Relaxed structures: C2/c Nb2O5(100) on 4H SiC(11-20)

2 cells of Nb2O5(100) on 1 of SiC(11-20), with [001] along [1-100]; the film is strained by +3.4% and −4.0% in the plane and +0.3% along its normal. The learned potential PET-MAD placed the film on the substrate, for up to three pairs of terminations. DFT then relaxed up to 6 Å on each side of the interface, with the rest of the substrate held and the rest of the film rigid, and the same atoms of each slab alone.

The interface (48 C, 24 Nb, 60 O and 48 Si atoms), relaxed in r2SCAN+rVV10:
180
Lattice="5.3243 0 0 0 10.0628 0 0 0 50.4" pbc="T T F"
C 2.645 1.851 7.4
C 2.679 6.88 7.404
C 0.902 4.351 7.482
C 4.418 9.383 7.483
Si 2.85 0.123 7.642
Si 2.468 5.153 7.645
Si 1.081 2.62 7.669
Si 4.242 7.652 7.671
C 5.302 1.866 8.938
Si 3.545 2.509 8.891
C 3.55 4.388 8.936
Si 5.302 5.022 8.917
C 0.02 6.898 8.938
Si 1.777 7.544 8.892
C 1.769 9.423 8.935
Si 0.018 10.053 8.919
C 2.665 1.886 10.476
Si 0.885 2.518 10.506
C 0.871 4.41 10.488
Si 2.649 5.029 10.502
C 2.658 6.919 10.475
Si 4.438 7.549 10.507
C 4.45 9.441 10.491
Si 2.672 10.06 10.503
C 5.322 1.882 12.027
Si 3.547 2.513 12.02
C 3.547 4.406 12.024
Si 5.322 5.027 12.026
C 0.002 6.913 12.027
Si 1.776 7.545 12.02
C 1.777 9.437 12.024
Si 0.002 10.059 12.027
C 2.662 1.884 13.561
Si 0.887 2.515 13.561
C 0.887 4.407 13.561
Si 2.662 5.03 13.561
C 2.662 6.916 13.561
Si 4.437 7.546 13.561
C 4.437 9.438 13.561
Si 2.662 10.062 13.561
C 0 1.884 15.098
Si 3.549 2.515 15.098
C 3.549 4.407 15.098
Si 0 5.03 15.098
C 0 6.916 15.098
Si 1.775 7.546 15.098
C 1.775 9.438 15.098
Si 0 10.062 15.098
C 2.662 1.884 16.635
Si 0.887 2.515 16.635
C 0.887 4.407 16.635
Si 2.662 5.03 16.635
C 2.662 6.916 16.635
Si 4.437 7.546 16.635
C 4.437 9.438 16.635
Si 2.662 10.062 16.635
C 0 1.884 18.172
Si 3.549 2.515 18.172
C 3.549 4.407 18.172
Si 0 5.03 18.172
C 0 6.916 18.172
Si 1.775 7.546 18.172
C 1.775 9.438 18.172
Si 0 10.062 18.172
Si 2.666 0 19.713
C 2.652 1.885 19.72
Si 0.874 2.513 19.72
C 0.884 4.404 19.701
Si 2.658 5.031 19.699
C 2.674 6.92 19.707
Si 4.452 7.545 19.716
C 4.444 9.437 19.709
C 3.536 4.417 21.229
Si 5.317 5.024 21.229
Si 1.809 7.567 21.245
Si 0.005 10.057 21.246
C 5.295 1.88 21.266
Si 3.52 2.527 21.264
C 0.038 6.914 21.251
C 1.79 9.459 21.26
C 0.875 4.378 22.75
Si 2.688 0.013 22.819
C 2.611 1.898 22.837
Si 0.833 2.486 22.834
Si 2.643 5.063 22.762
C 2.726 6.939 22.771
Si 4.514 7.522 22.819
C 4.457 9.414 22.778
C 3.521 4.511 24.248
Si 5.29 4.973 24.247
Si 3.53 2.679 24.267
C 0.178 6.844 24.335
Si 1.889 7.629 24.271
C 1.789 9.481 24.324
Si 0.034 9.997 24.291
C 5.177 1.815 24.352
O 0.701 4.107 25.517
O 4.672 9.17 25.575
O 2.846 7.584 25.663
O 3.135 2.695 25.904
Nb 2.393 4.611 26.388
Nb 4.939 7.095 26.417
Nb 2.742 9.559 26.397
Nb 5.163 1.982 26.528
O 1.339 0.942 26.611
O 1.176 6.199 26.845
O 3.938 5.59 26.855
O 3.945 0.715 27.175
O 4.936 3.042 28.142
O 2.198 3.923 28.137
O 4.653 8.082 28.078
O 2.03 8.975 28.051
O 0.241 5.757 29.441
O 0.249 0.726 29.452
O 2.898 1.296 29.47
O 2.897 6.313 29.451
Nb 4.346 2.343 29.819
Nb 1.683 4.739 29.822
Nb 4.34 7.356 29.817
Nb 1.689 9.769 29.799
O 0.839 3.154 30.638
O 3.503 3.909 30.631
O 0.832 8.18 30.607
O 3.489 8.931 30.617
O 1.82 0.627 31.738
O 4.478 1.384 31.739
O 1.82 5.658 31.738
O 4.478 6.415 31.739
Nb 0.989 2.229 32.533
Nb 3.644 4.833 32.54
Nb 0.989 7.261 32.533
Nb 3.644 9.864 32.54
O 2.435 3.217 32.922
O 5.09 3.818 32.912
O 2.435 8.248 32.922
O 5.09 8.85 32.912
O 3.188 0.452 34.272
O 0.541 1.564 34.271
O 3.188 5.483 34.272
O 0.541 6.595 34.271
O 3.949 3.22 35.628
O 1.284 3.826 35.617
O 3.949 8.251 35.628
O 1.284 8.858 35.617
Nb 0.074 2.212 36.001
Nb 2.728 4.814 36.005
Nb 0.074 7.243 36.001
Nb 2.728 9.846 36.005
O 4.568 0.625 36.8
O 1.901 1.382 36.802
O 4.568 5.656 36.8
O 1.901 6.414 36.802
O 0.227 3.142 37.92
O 2.886 3.899 37.921
O 0.227 8.174 37.92
O 2.886 8.931 37.921
Nb 2.067 2.298 38.707
Nb 4.731 4.744 38.701
Nb 2.067 7.329 38.707
Nb 4.731 9.775 38.701
O 0.871 0.674 39.099
O 3.534 1.336 39.092
O 0.871 5.706 39.099
O 3.534 6.368 39.092
O 1.591 2.892 40.459
O 4.248 4.146 40.451
O 1.591 7.924 40.459
O 4.248 9.178 40.451
Nb 1.516 2.37 42.269
Nb 4.171 4.675 42.26
Nb 1.516 7.402 42.269
Nb 4.171 9.706 42.26
O 2.628 0.811 42.39
O 5.299 1.157 42.394
O 2.628 5.842 42.39
O 5.299 6.188 42.394
O 2.965 3.339 43.028
O 0.292 3.658 43.024
O 2.965 8.37 43.028
O 0.292 8.689 43.024

The strained slab of C2/c Nb2O5(100) alone (24 Nb and 60 O atoms), relaxed in r2SCAN+rVV10:
84
Lattice="5.3243 0 0 0 10.0628 0 0 0 30.72" pbc="T T F"
O 3.411 3.454 6.604
O 0.743 3.653 6.609
O 3.533 8.37 6.652
O 0.866 8.797 6.651
O 3.754 0.904 7.018
O 1.1 6.204 7.021
Nb 4.947 2.382 7.374
Nb 2.278 4.696 7.369
Nb 4.967 7.404 7.39
Nb 2.306 9.734 7.384
O 1.104 1.19 7.571
O 3.764 5.911 7.57
O 4.755 2.933 9.178
O 2.097 4.145 9.175
O 4.952 7.958 9.205
O 2.287 9.185 9.2
O 0.266 0.702 10.541
O 2.928 6.374 10.54
O 2.918 1.342 10.579
O 0.256 5.733 10.58
Nb 4.387 2.323 10.936
Nb 1.728 4.756 10.934
Nb 4.392 7.356 10.929
Nb 1.731 9.786 10.926
O 0.894 3.149 11.718
O 3.553 3.924 11.72
O 0.905 8.186 11.727
O 3.564 8.949 11.729
O 1.875 0.641 12.846
O 4.533 1.398 12.847
O 1.875 5.673 12.846
O 4.533 6.43 12.847
Nb 1.044 2.244 13.64
Nb 3.699 4.848 13.647
Nb 1.044 7.275 13.64
Nb 3.699 9.879 13.647
O 2.49 3.232 14.03
O 5.145 3.833 14.02
O 2.49 8.263 14.03
O 5.145 8.864 14.02
O 3.243 0.466 15.38
O 0.596 1.578 15.378
O 3.243 5.498 15.38
O 0.596 6.61 15.378
O 4.004 3.235 16.736
O 1.339 3.841 16.724
O 4.004 8.266 16.736
O 1.339 8.873 16.724
Nb 0.129 2.227 17.109
Nb 2.782 4.829 17.113
Nb 0.129 7.258 17.109
Nb 2.782 9.86 17.113
O 4.623 0.639 17.908
O 1.956 1.397 17.91
O 4.623 5.671 17.908
O 1.956 6.428 17.91
O 0.282 3.157 19.028
O 2.941 3.914 19.028
O 0.282 8.188 19.028
O 2.941 8.945 19.028
Nb 2.122 2.312 19.814
Nb 4.786 4.758 19.809
Nb 2.122 7.344 19.814
Nb 4.786 9.79 19.809
O 0.925 0.689 20.206
O 3.588 1.351 20.2
O 0.925 5.721 20.206
O 3.588 6.382 20.2
O 1.645 2.907 21.567
O 4.303 4.161 21.559
O 1.645 7.938 21.567
O 4.303 9.192 21.559
Nb 1.571 2.385 23.377
Nb 4.226 4.689 23.367
Nb 1.571 7.417 23.377
Nb 4.226 9.721 23.367
O 2.683 0.826 23.497
O 0.03 1.171 23.502
O 2.683 5.857 23.497
O 0.03 6.203 23.502
O 3.02 3.353 24.136
O 0.347 3.673 24.131
O 3.02 8.385 24.136
O 0.347 8.704 24.131
